Relaxed structures: P63/mmc Ti2AlN(0001) on Fd-3m C(111)

3 cells of Ti2AlN(0001) on 4 of C(111), with [01-10] along [10-1]; the film is strained by −2.3% and −2.3% in the plane and +1.4% along its normal. The learned potential PET-MAD placed the film on the substrate, for up to three pairs of terminations. DFT then relaxed up to 6 Å on each side of the interface, with the rest of the substrate held and the rest of the film rigid, and the same atoms of each slab alone.

The strained slab of P63/mmc Ti2AlN(0001) alone (6 Al, 6 N and 12 Ti atoms), relaxed in r2SCAN+rVV10:
24
Lattice="5.0329 0 0 -2.5165 4.3586 0 0 0 25.6" pbc="T T F"
Ti 3.772 0.725 7.071
Ti 1.256 2.178 7.072
Ti -1.261 3.631 7.071
N 0.414 0.72 8.234
N 2.931 2.173 8.234
N 0.414 3.626 8.234
Ti 2.09 0.718 9.419
Ti -0.426 2.171 9.419
Ti 2.09 3.623 9.419
Al 3.769 0.723 11.681
Al 1.253 2.176 11.681
Al -1.263 3.629 11.681
Ti 2.093 0.721 13.907
Ti -0.424 2.174 13.907
Ti 2.093 3.627 13.907
N 0.415 0.72 15.095
N 2.932 2.173 15.095
N 0.415 3.626 15.095
Ti 3.773 0.719 16.284
Ti 1.256 2.172 16.284
Ti -1.26 3.625 16.284
Al 2.1 0.716 18.528
Al -0.416 2.169 18.528
Al 2.1 3.622 18.528
